Relaxed structures from a DFT study of the aqueous equilibrium [Ni(H2O)6]²⁺ + C5H5N ⇌ [Ni(C5H5N)(H2O)5]²⁺ + H2O; ligand, in any protonation state: pyridine

They can include metastable forms and fragments. Learned potentials proposed many of the starting structures.

A dissolved species (5 C, 15 H, 1 N, 1 Ni and 5 O atoms, charge +2, triplet), relaxed in B3LYP-D4 in a continuum of water:
27
pbc="F F F"
Ni 0.083 -0.737 -0.969
C 0.405 1.791 0.565
C 0.355 2.673 1.641
C -0.161 2.222 2.858
C -0.608 0.902 2.952
C -0.522 0.083 1.829
N -0.025 0.52 0.658
H 0.8 2.106 -0.403
H 0.718 3.696 1.52
H -0.214 2.889 3.722
H -1.02 0.504 3.881
H -0.86 -0.955 1.862
O -0.614 0.712 -2.324
O -1.879 -1.426 -0.675
O 2.056 -0.144 -1.381
O 0.797 -2.368 0.152
O 0.246 -2.006 -2.646
H -2.505 -0.765 -0.339
H 2.623 -0.018 -0.603
H -1.341 1.257 -1.981
H 0.164 -2.952 -2.44
H 0.105 -2.798 0.68
H 0.075 1.345 -2.582
H -0.408 -1.835 -3.344
H 2.523 -0.787 -1.939
H 1.491 -2.133 0.791
H -2.284 -1.774 -1.486

A dissolved species (5 C, 15 H, 1 N, 1 Ni and 5 O atoms, charge +2, triplet), relaxed in B3LYP-D4 in a continuum of water:
27
pbc="F F F"
Ni 0.139 -0.762 -0.931
C 0.337 1.793 0.604
C 0.231 2.672 1.679
C -0.273 2.196 2.891
C -0.652 0.855 2.981
C -0.512 0.04 1.86
N -0.025 0.5 0.693
H 0.724 2.129 -0.36
H 0.54 3.712 1.559
H -0.37 2.86 3.752
H -1.053 0.436 3.905
H -0.798 -1.013 1.892
O -0.543 0.67 -2.309
O -1.822 -1.461 -0.648
O 2.149 -0.258 -1.282
O 0.853 -2.387 0.199
O 0.324 -2.049 -2.596
H -2.473 -0.782 -0.408
H 2.444 -0.546 -2.161
H -1.241 1.253 -1.971
H 0.321 -2.993 -2.367
H 0.165 -2.832 0.72
H 0.16 1.267 -2.613
H -0.37 -1.943 -3.267
H 2.392 0.681 -1.225
H 1.539 -2.142 0.841
H -2.184 -1.896 -1.438

A dissolved species (5 C, 15 H, 1 N, 1 Ni and 5 O atoms, charge +2, triplet), relaxed in B3LYP-D4 in a continuum of water:
27
pbc="F F F"
Ni -0.927 0.654 -0.267
C 0.936 -1.663 -0.39
C 2.048 -2.453 -0.108
C 2.993 -1.984 0.807
C 2.788 -0.739 1.407
C 1.649 -0.012 1.074
N 0.741 -0.466 0.191
H 0.177 -1.993 -1.101
H 2.164 -3.419 -0.603
H 3.876 -2.579 1.049
H 3.499 -0.331 2.128
H 1.452 0.963 1.522
O -2.182 -1.02 -0.094
O -0.72 0.262 -2.325
O -2.612 1.837 -0.736
O 0.217 2.4 -0.47
O -1.311 1.168 1.737
H -3.111 -0.778 0.053
H -1.958 -1.629 0.629
H -1.375 -0.371 -2.662
H -0.819 1.052 -2.882
H -3.245 1.914 -0.003
H -3.132 1.517 -1.491
H -0.262 3.106 -0.934
H 1.047 2.287 -0.962
H -1.223 0.425 2.357
H -0.708 1.851 2.074

A dissolved species (5 C, 15 H, 1 N, 1 Ni and 5 O atoms, charge +2, triplet), relaxed in B3LYP-D4 in a continuum of water:
27
pbc="F F F"
Ni 0.669 0.621 0.729
C -0.857 -1.756 -0.239
C -1.59 -2.563 -1.106
C -1.878 -2.087 -2.387
C -1.421 -0.819 -2.752
C -0.692 -0.076 -1.827
N -0.415 -0.536 -0.593
H -0.616 -2.091 0.771
H -1.925 -3.547 -0.775
H -2.451 -2.695 -3.091
H -1.621 -0.403 -3.741
H -0.318 0.919 -2.076
O -0.534 0.03 2.347
O 1.776 1.804 2.086
O 2.04 -0.917 1.141
O -0.544 2.293 0.337
O 2.03 1.293 -0.727
H -1.351 0.55 2.422
H -0.097 0.118 3.21
H 2.294 2.504 1.657
H 1.236 2.257 2.755
H 2.595 -0.704 1.909
H 1.664 -1.792 1.334
H -0.52 2.953 1.049
H -1.486 2.098 0.2
H 1.66 1.963 -1.325
H 2.351 0.584 -1.308

A dissolved species with 12 outer waters (5 C, 39 H, 1 N, 1 Ni and 17 O atoms, charge +2, triplet), relaxed in B3LYP-D4 in a continuum of water:
63
pbc="F F F"
Ni 0.406 -0.375 0.424
C 0.52 2.374 1.582
C 0.464 3.392 2.531
C 0.136 3.065 3.849
C -0.124 1.73 4.166
C -0.047 0.774 3.156
N 0.267 1.09 1.889
H 0.775 2.588 0.544
H 0.676 4.42 2.235
H 0.083 3.839 4.618
H -0.384 1.424 5.18
H -0.243 -0.278 3.364
O -0.566 0.835 -0.994
O -1.44 -1.214 1.012
O 2.327 0.381 -0.084
O 1.471 -1.7 1.715
O 0.524 -1.81 -1.131
H -2.114 -0.536 1.301
H 2.814 0.482 0.763
H -1.227 1.479 -0.632
H 1.172 -2.522 -0.919
H 0.863 -2.151 2.353
H 0.099 1.371 -1.49
H -0.351 -2.243 -1.272
H 2.879 -0.241 -0.635
H 2.119 -1.167 2.228
H -1.844 -1.708 0.261
O -2.295 -0.273 -2.847
H -1.808 -0.382 -3.701
H -1.624 0.106 -2.229
O 2.577 -3.331 -0.188
H 2.31 -2.903 0.658
H 2.628 -4.284 -0.018
O 1.597 1.95 -2.195
H 1.823 2.878 -2.354
H 2.082 1.669 -1.388
O -3.163 0.668 1.806
H -3.04 1.372 1.122
H -4.097 0.418 1.752
O -2.59 2.429 -0.195
H -2.484 3.383 -0.064
H -3.179 2.313 -0.988
O 3.295 0.211 2.526
H 4.22 0.039 2.764
H 2.985 0.873 3.164
O -2.102 -2.486 -1.316
H -2.331 -1.787 -1.981
H -2.586 -3.289 -1.559
O -4.002 1.836 -2.428
H -3.472 1.038 -2.679
H -4.9 1.507 -2.27
O 3.755 -1.273 -1.669
H 3.471 -2.119 -1.263
H 3.169 -1.159 -2.445
O 1.517 -0.602 -3.423
H 1.092 -1.027 -2.642
H 1.591 0.34 -3.164
O -0.584 -2.808 3.088
H -1.079 -2.34 2.375
H -0.712 -3.753 2.916
O -0.695 -0.534 -5.074
H 0.148 -0.597 -4.559
H -0.769 -1.379 -5.544
